Relaxed crystal structures

Ag3SbS3 (R3c), relaxed in HSE06:
{"group": "R3c", "cell": {"a": 11.007, "c": 9.479}, "sites": [["Ag", "18b", 0.0347, 0.4074, 0], ["Sb", "6a", 0, 0, 0.1216], ["S", "18b", 0.219, 0.4419, 0.6623]]}

Cu3SbS3 (R3c), relaxed in HSE06:
{"group": "R3c", "cell": {"a": 10.548, "c": 8.564}, "sites": [["Cu", "18b", 0.0148, 0.3623, 0], ["Sb", "6a", 0, 0, 0.1371], ["S", "18b", 0.2245, 0.4295, 0.665]]}

Cu3BS3 (R3c), relaxed in HSE06:
{"group": "R3c", "cell": {"a": 10.078, "c": 8.211}, "sites": [["Cu", "18b", 0.002, 0.3502, 0], ["B", "6a", 0, 0, -0.0034], ["S", "18b", 0.2422, 0.4588, 0.6559]]}

Cu3BS3 (C2221), relaxed in HSE06:
{"group": "C222_1", "cell": {"a": 5.289, "b": 15.241, "c": 5.005}, "sites": [["Cu", "4b", 0, 0.0735, 0.25], ["Cu", "4b", 0, 0.2354, 0.25], ["Cu", "4b", 0, 0.7377, 0.25], ["B", "4b", 0, 0.4294, 0.25], ["S", "4a", 0.3015, 0, 0], ["S", "8c", 0.2737, 0.1488, 0.5525]]}

Cu3AlS3 (P-31m), relaxed in HSE06:
{"group": "P-31m", "cell": {"a": 6.428, "c": 6.158}, "sites": [["Cu", "6k", 0.3219, 0, 0.612], ["Al", "2c", "1/3", "2/3", 0], ["S", "6k", 0.3576, 0, 0.2172]]}

Cu3BS3 (P63), relaxed in HSE06:
{"group": "P6_3", "cell": {"a": 6.308, "c": 6.635}, "sites": [["Cu", "6c", 0.6951, 0.0974, 0.127], ["B", "2b", "1/3", "2/3", -0.0321], ["S", "6c", 0.2792, 0.9261, -0.0278]]}

Cu3ScS3 (P21/m), relaxed in HSE06:
{"group": "P2_1/m", "cell": {"a": 6.607, "b": 3.831, "c": 9.587, "beta": 103.49}, "sites": [["Sc", "2e", 0.246, 0.25, -0.0032], ["Cu", "2e", 0.0644, 0.25, 0.3958], ["Cu", "2e", 0.546, 0.75, 0.4133], ["Cu", "2e", 0.6703, 0.25, 0.2555], ["S", "2e", 0.9645, 0.25, 0.1478], ["S", "2e", 0.4708, 0.75, 0.1516], ["S", "2e", 0.7582, 0.25, 0.5032]]}
